Relaxed structures from a DFT study of an O vacancy near the interface of amorphous Al2O3 on β-Ga2O3(-201)

They can include metastable forms and reference structures, such as a clean host or a free molecule. Learned potentials proposed many of the starting structures, and made any amorphous part.

A reaction's end (Al48Ga60HO161, charge +1), relaxed in HSE06:
270
Lattice="10.5862 0 0 0.3246 10.5813 0 0 0 25.3893" pbc="T T T"
Al 0.446 9.948 0.023
Ga 5.96 8.694 0.117
Ga 3.663 6.665 0.22
Ga 7.818 0.157 0.414
Ga 9.864 2.258 0.351
Ga 1.672 4.241 0.444
O 3.361 4.863 0.81
O 5.436 6.953 0.765
O 7.599 9.086 1.018
O 0.975 2.672 1.073
O 0.387 5.525 1.065
O 4.756 9.964 1.099
O 9.581 0.473 1.165
O 3.875 1.917 1.241
O 6.197 4.027 1.162
O 8.383 6.143 1.163
O 6.644 1.445 1.257
O 2.601 7.701 1.287
O 10.477 8.501 1.308
O 1.835 10.435 1.315
O 8.802 3.393 1.405
Ga 6.441 5.897 2.008
Ga 4.329 3.771 2.078
Ga 2.065 1.609 2.23
Ga 1.029 7.198 2.245
Ga 8.68 8.036 2.179
Ga 3.206 9.286 2.159
Ga 5.06 0.802 2.414
Ga 7.261 2.909 2.479
Ga 9.369 4.955 2.472
Ga 10.835 10.117 2.623
O 2.749 3.223 3.149
O 4.925 5.323 3.109
O 7.106 7.373 3.136
O 3.309 0.392 3.296
O 5.499 2.53 3.334
O 9.888 6.722 3.259
O 7.663 4.641 3.361
O 2.065 6.039 3.43
O 4.279 8.195 3.417
O 1.476 8.839 3.408
O 9.245 9.461 3.442
O 0.612 1.086 3.477
O 6.447 10.263 3.507
O 8.317 1.774 3.6
O 10.513 3.936 3.567
Ga 3.777 6.503 3.951
Ga 5.979 8.543 4.007
Ga 10 2.273 4.146
Ga 1.65 4.366 4.064
Ga 7.785 0.11 4.151
Ga 9.765 6.874 5.131
Ga 3.203 0.513 5.154
Ga 5.388 2.64 5.192
Ga 7.57 4.761 5.208
Ga 1.389 8.948 5.246
O 4.9 0.955 5.718
O 9.272 5.203 5.731
O 0.857 7.275 5.743
O 7.08 3.078 5.756
O 3.073 9.427 5.751
O 1.504 4.48 5.934
O 3.678 6.598 5.864
O 5.872 8.701 5.895
O 7.694 0.251 5.996
O 2.076 1.703 5.976
O 9.88 2.385 5.998
O 4.24 3.829 5.953
O 6.425 5.949 5.96
O 8.624 8.043 5.96
O 10.807 10.155 5.996
Ga 4.863 5.376 6.938
Ga 4.109 8.345 6.937
Ga 0.513 1.13 6.979
Ga 8.113 2.023 7.012
Ga 2.69 3.245 6.967
Ga 10.297 4.138 6.986
Ga 1.909 6.227 6.953
Ga 7.062 7.483 6.952
Ga 9.241 9.582 6.979
Ga 6.263 10.478 6.97
O 9.323 0.775 8.005
O 6.553 1.44 8.005
O 0.926 2.897 7.997
O 8.737 3.569 8.015
O 3.116 5.018 7.985
O 0.355 5.657 8.002
O 5.287 7.122 7.978
O 2.534 7.777 7.951
O 7.465 9.224 7.991
O 4.721 9.889 7.975
O 1.546 0.067 8.23
O 3.728 2.191 8.22
O 5.898 4.32 8.226
O 8.088 6.425 8.231
O 10.272 8.524 8.233
Ga 3.248 0.503 8.754
Ga 5.413 2.642 8.783
Ga 7.585 4.758 8.8
Ga 9.786 6.844 8.783
Ga 1.39 8.959 8.757
Ga 0.809 3.024 9.85
Ga 3.009 5.129 9.846
Ga 5.201 7.235 9.839
Ga 7.364 9.348 9.845
Ga 9.213 0.896 9.853
O 0.316 1.347 10.424
O 2.503 3.458 10.415
O 4.69 5.577 10.444
O 6.881 7.678 10.444
O 9.047 9.801 10.425
O 3.14 0.622 10.626
O 10.237 4.21 10.649
O 4.038 8.418 10.628
O 1.278 9.073 10.627
O 6.209 10.548 10.626
O 8.065 2.085 10.658
O 5.316 2.756 10.655
O 7.494 4.879 10.679
O 1.857 6.31 10.661
O 9.69 6.971 10.664
Ga 1.373 0.263 11.621
Ga 6.495 1.509 11.637
Ga 2.487 7.85 11.63
Ga 10.105 8.722 11.639
Ga 4.658 9.969 11.617
Ga 3.549 2.394 11.656
Ga 8.681 3.64 11.657
Ga 5.721 4.516 11.704
Ga 0.285 5.735 11.66
Ga 7.914 6.615 11.717
O 1.998 1.796 12.644
O 10.722 10.262 12.632
O 4.75 1.164 12.717
O 6.949 3.289 12.742
O 4.15 3.939 12.664
O 6.341 6.057 12.715
O 8.566 8.161 12.685
O 2.89 9.6 12.67
O 9.131 5.409 12.796
O 0.73 7.51 12.75
O 7.52 0.435 12.858
O 9.715 2.581 12.865
O 1.307 4.675 12.873
O 5.683 8.905 12.853
O 3.465 6.834 12.962
Ga 9.229 0.889 13.316
Ga 0.834 2.99 13.39
Ga 2.99 5.124 13.445
Ga 7.374 9.33 13.396
Ga 5.167 7.257 13.46
Al 2.81 9.746 14.43
Al 4.693 1.214 14.512
Al 6.9 3.369 14.526
Al 0.71 7.552 14.519
Al 9.142 5.502 14.612
O 6.326 1.747 15.012
O 4.463 10.162 14.952
O 8.543 3.872 15.129
O 0.2 5.981 15.126
O 1.303 0.246 15.157
O 9.105 0.935 15.168
O 0.752 2.905 15.228
O 5.68 4.515 15.206
O 2.206 8.239 15.167
H 10.181 8.737 15.22
O 2.888 5.044 15.262
O 5.349 7.362 15.314
O 7.294 9.441 15.256
O 3.551 2.309 15.359
O 8.032 6.702 15.355
Al 6.437 6.046 15.906
Al 1.893 1.722 16.004
Al 7.337 0.624 16.085
Al 4.071 3.901 16.105
Al 9.677 2.75 16.235
Al 5.53 9.045 16.164
Al 10.543 10.436 16.199
Al 1.383 5.154 16.463
Al 8.303 8.29 16.564
Al 2.344 8.317 16.983
O 5.68 0.106 17.064
O 0.119 1.393 17.14
O 7.995 2.142 17.143
O 8.821 10.068 17.124
O 10.495 4.181 17.194
O 1.491 6.796 17.339
O 3.947 9.061 17.258
O 2.665 4.185 17.432
O 6.936 5.248 17.389
O 6.682 8.083 17.384
O 1.025 9.472 17.408
O 2.618 1.03 17.54
O 5.095 3.534 17.664
O 9.29 7.21 17.695
Al 4.117 0.147 17.922
Al 6.963 3.402 18.093
Al 1.095 0.434 18.292
Al 8.199 5.942 18.379
Al 3.817 4.135 18.736
Al 0.324 7.425 18.705
Al 7.775 0.63 18.818
Al 10.215 4.112 18.927
O 8.461 4.246 18.962
O 6.588 1.953 19.189
Al 6.6 8.293 19.159
O 10.672 5.761 19.557
O 2.089 7.919 19.6
O 7.554 9.673 19.647
O 4.36 0.459 19.667
O 4.16 5.584 19.666
O 7.475 6.823 19.724
O 4.897 8.367 19.722
O 9.145 0.715 19.858
O 0.462 2.885 19.857
O 10.291 8.603 19.907
O 1.162 0.175 19.953
O 3.47 2.955 20.001
Al 3.59 7.195 20.128
Al 5.183 2.092 20.304
Al 1.926 3.086 20.832
Al 9.046 9.632 20.85
Al 4.388 9.739 20.808
Al 10.519 1.29 20.906
Al 1.211 9.112 20.855
O 5.785 3.738 20.983
Al 0.301 5.831 21.314
Al 5.006 5.315 21.355
Al 7.97 6.512 21.407
O 1.645 4.676 21.669
O 9.217 5.248 21.832
O 4.071 6.878 21.804
O 2.894 9.433 21.768
O 8.628 8.055 21.91
O 10.579 10.256 21.899
O 5.375 1.49 21.985
O 1.555 1.834 21.954
O 0.887 7.34 21.99
O 6.387 6.262 22.07
O 5.534 9.337 22.075
O 9.479 2.222 22.229
O 8.128 10.572 22.296
Al 6.148 0.085 22.75
Al 5.587 3.151 22.779
O 4.266 4.423 22.773
Al 5.467 7.667 22.827
Al 8.871 3.742 22.906
Al 9.242 0.661 23.212
Al 2.625 4.773 23.177
O 7.175 3.708 23.495
Al 3.089 9.423 23.564
Al 1.719 1.73 23.681
Al 0.963 7.385 23.729
Al 8.612 8.307 23.665
O 6.904 7.984 23.978
O 3.04 0.544 24.1
O 2.033 3.42 24.146
O 2.179 6.152 24.207
O 9.849 7.052 24.227
O 4.255 8.177 24.181
O 1.509 8.964 24.256
O 0.22 1.034 24.351
O 5.258 2.428 24.415
O 9.732 4.166 24.404
O 9.399 9.74 24.387
O 6.186 10.51 24.499
O 8.249 1.679 24.672
Al 4.478 0.979 25.148
Al 6.809 2.884 25.154
Al 9.573 5.671 25.295

A reaction's end (Al48Ga60HO161, charge +1), relaxed in HSE06:
270
Lattice="10.5862 0 0 0.3246 10.5813 0 0 0 25.3893" pbc="T T T"
Al 0.451 9.937 0.034
Ga 5.957 8.691 0.126
Ga 3.662 6.661 0.22
Ga 7.826 0.15 0.431
Ga 9.868 2.255 0.361
Ga 1.672 4.241 0.434
O 3.361 4.858 0.809
O 5.435 6.948 0.771
O 7.597 9.08 1.026
O 0.979 2.673 1.075
O 0.386 5.519 1.071
O 4.751 9.956 1.105
O 9.585 0.471 1.178
O 3.874 1.912 1.239
O 6.197 4.018 1.158
O 8.38 6.138 1.169
O 6.643 1.438 1.26
O 2.601 7.693 1.291
O 10.479 8.495 1.317
O 1.837 10.428 1.318
O 8.807 3.388 1.415
Ga 6.444 5.892 2.009
Ga 4.328 3.766 2.077
Ga 2.066 1.605 2.23
Ga 1.029 7.19 2.247
Ga 8.681 8.029 2.185
Ga 3.205 9.278 2.163
Ga 5.059 0.797 2.413
Ga 7.261 2.904 2.478
Ga 9.371 4.949 2.478
Ga 10.837 10.11 2.63
O 4.926 5.316 3.108
O 7.107 7.367 3.141
O 2.752 3.217 3.151
O 3.309 0.388 3.295
O 5.498 2.526 3.332
O 9.888 6.715 3.263
O 7.661 4.637 3.361
O 2.065 6.033 3.431
O 4.279 8.19 3.419
O 1.479 8.833 3.411
O 9.246 9.455 3.447
O 0.614 1.082 3.478
O 6.447 10.259 3.507
O 8.315 1.769 3.6
O 10.513 3.93 3.572
Ga 3.777 6.497 3.948
Ga 5.979 8.539 4.005
Ga 9.999 2.266 4.145
Ga 1.651 4.359 4.062
Ga 7.785 0.106 4.151
Ga 9.765 6.87 5.133
Ga 3.203 0.51 5.15
Ga 5.387 2.637 5.189
Ga 7.569 4.756 5.207
Ga 1.391 8.943 5.248
O 4.9 0.952 5.715
O 9.27 5.199 5.731
O 0.857 7.272 5.746
O 7.079 3.074 5.754
O 3.074 9.424 5.75
O 4.236 3.828 5.945
O 1.501 4.478 5.932
O 3.677 6.596 5.861
O 5.875 8.699 5.893
O 7.695 0.247 5.995
O 2.075 1.699 5.968
O 9.877 2.374 5.998
O 6.425 5.947 5.957
O 8.626 8.041 5.961
O 10.807 10.15 5.993
Ga 4.859 5.374 6.93
Ga 7.062 7.482 6.948
Ga 4.108 8.342 6.933
Ga 0.514 1.123 6.974
Ga 8.115 2.015 7.011
Ga 2.688 3.242 6.959
Ga 10.298 4.134 6.982
Ga 1.908 6.224 6.954
Ga 9.243 9.579 6.979
Ga 6.264 10.474 6.966
O 9.321 0.759 8.011
O 6.551 1.437 7.998
O 0.928 2.889 7.983
O 8.737 3.564 8.003
O 3.112 5.017 7.982
O 0.352 5.657 8.001
O 5.287 7.12 7.97
O 2.535 7.773 7.952
O 7.47 9.224 7.99
O 4.725 9.883 7.971
O 1.549 0.058 8.222
O 3.726 2.187 8.209
O 5.893 4.317 8.212
O 8.087 6.426 8.226
O 10.274 8.525 8.238
Ga 3.25 0.498 8.743
Ga 5.41 2.639 8.771
Ga 7.581 4.754 8.775
Ga 9.783 6.847 8.782
Ga 1.393 8.954 8.765
Ga 0.82 3.009 9.833
Ga 3.003 5.131 9.844
Ga 5.19 7.236 9.827
Ga 7.366 9.351 9.842
Ga 9.223 0.863 9.862
O 0.326 1.333 10.408
O 2.507 3.456 10.405
O 4.689 5.576 10.43
O 6.873 7.681 10.429
O 9.044 9.775 10.465
O 3.147 0.619 10.61
O 8.069 2.073 10.629
O 5.316 2.759 10.643
O 10.252 4.209 10.605
O 4.039 8.413 10.632
O 1.277 9.071 10.632
O 6.214 10.557 10.611
O 7.496 4.873 10.652
O 1.853 6.316 10.667
O 9.669 6.983 10.669
Ga 1.378 0.254 11.61
Ga 6.5 1.516 11.623
Ga 3.558 2.397 11.646
Ga 8.702 3.62 11.605
Ga 0.292 5.731 11.647
Ga 4.664 9.976 11.6
Ga 5.713 4.51 11.692
Ga 7.905 6.6 11.654
Ga 2.473 7.859 11.65
Ga 10.104 8.702 11.696
O 2.018 1.782 12.62
O 4.138 3.953 12.65
O 10.723 10.272 12.632
O 4.756 1.168 12.708
O 6.959 3.284 12.708
O 9.175 5.362 12.712
O 6.341 6.06 12.683
O 2.905 9.594 12.653
O 7.538 0.449 12.842
O 9.746 2.563 12.82
O 0.693 7.528 12.786
O 8.506 8.101 12.781
O 5.71 8.928 12.839
O 1.304 4.667 12.872
O 3.475 6.842 12.956
Ga 9.237 0.895 13.342
Ga 0.863 2.964 13.367
Ga 5.175 7.281 13.412
Ga 7.373 9.39 13.442
Ga 2.981 5.142 13.452
H 8.022 7.135 14.291
Al 2.859 9.705 14.412
Al 4.696 1.199 14.51
Al 6.935 3.335 14.494
Al 9.319 5.313 14.488
Al 0.541 7.715 14.617
O 4.504 10.127 14.92
O 6.332 1.735 14.974
O 8.612 3.798 15.024
O 8.016 6.481 15.017
O 1.404 0.274 15.107
O 0.229 5.993 15.12
O 9.132 0.934 15.194
O 0.775 2.915 15.204
O 5.689 4.465 15.162
O 2.207 8.231 15.158
O 2.923 5.052 15.267
O 5.441 7.376 15.275
O 7.345 9.469 15.316
O 3.572 2.301 15.37
Al 6.422 5.983 15.794
Al 1.908 1.746 16.022
Al 10.724 10.347 15.986
Al 4.083 3.893 16.099
Al 7.306 0.748 16.173
Al 9.679 2.707 16.211
Al 5.575 9.071 16.177
Al 1.394 5.162 16.45
Al 8.409 8.627 16.791
O 5.608 0.177 17.024
O 7.974 2.33 17.017
Al 2.37 8.297 16.958
O 0.148 1.358 17.073
O 10.495 4.174 17.176
O 3.971 9.042 17.249
O 7.021 5.324 17.274
O 2.666 4.157 17.419
O 1.515 6.785 17.355
O 6.737 8.177 17.425
O 1.075 9.463 17.411
O 8.594 10.316 17.385
O 2.61 1.033 17.555
O 5.13 3.623 17.665
O 9.29 7.295 17.693
Al 4.09 0.141 17.922
Al 6.992 3.443 18.064
Al 1.07 0.427 18.276
Al 8.208 6.006 18.351
Al 3.813 4.149 18.731
Al 0.359 7.446 18.718
Al 10.194 4.125 18.907
O 8.439 4.303 18.95
Al 7.718 0.56 18.951
O 6.594 1.958 19.15
Al 6.566 8.282 19.204
O 10.654 5.775 19.546
O 2.065 7.913 19.629
O 4.363 0.452 19.667
O 4.14 5.589 19.679
O 7.458 6.814 19.726
O 4.864 8.358 19.742
O 7.494 9.637 19.792
O 1.124 0.184 19.946
O 0.432 2.894 19.853
O 10.277 8.611 19.917
O 9.096 0.706 19.957
O 3.467 2.953 19.983
Al 3.561 7.19 20.161
Al 5.188 2.095 20.288
Al 1.914 3.08 20.809
Al 4.381 9.743 20.819
Al 10.505 1.287 20.927
Al 1.198 9.124 20.866
Al 9.044 9.606 20.917
O 5.783 3.733 20.975
Al 0.292 5.824 21.306
Al 4.998 5.307 21.359
Al 7.965 6.494 21.409
O 1.642 4.671 21.653
O 9.213 5.232 21.832
O 4.056 6.863 21.829
O 2.883 9.434 21.769
O 1.55 1.834 21.944
O 8.635 8.026 21.934
O 10.589 10.239 21.935
O 5.395 1.48 21.969
O 0.877 7.325 21.997
O 6.377 6.258 22.07
O 5.512 9.331 22.095
O 9.481 2.212 22.256
O 8.13 10.538 22.355
Al 6.141 0.073 22.762
Al 5.587 3.139 22.772
O 4.26 4.405 22.769
Al 5.458 7.656 22.84
Al 8.871 3.735 22.916
Al 9.246 0.653 23.242
Al 2.619 4.766 23.165
O 7.172 3.697 23.495
Al 3.083 9.413 23.566
Al 1.715 1.725 23.674
Al 0.956 7.372 23.733
Al 8.607 8.301 23.685
O 6.897 7.975 23.988
O 3.034 0.538 24.095
O 2.028 3.414 24.138
O 2.169 6.135 24.21
O 9.845 7.045 24.241
O 4.245 8.164 24.192
O 1.508 8.95 24.263
O 0.224 1.028 24.362
O 5.256 2.413 24.408
O 9.73 4.16 24.413
O 9.405 9.728 24.415
O 6.171 10.499 24.507
O 8.251 1.672 24.686
Al 4.469 0.971 25.148
Al 6.803 2.871 25.153
Al 9.57 5.664 25.303
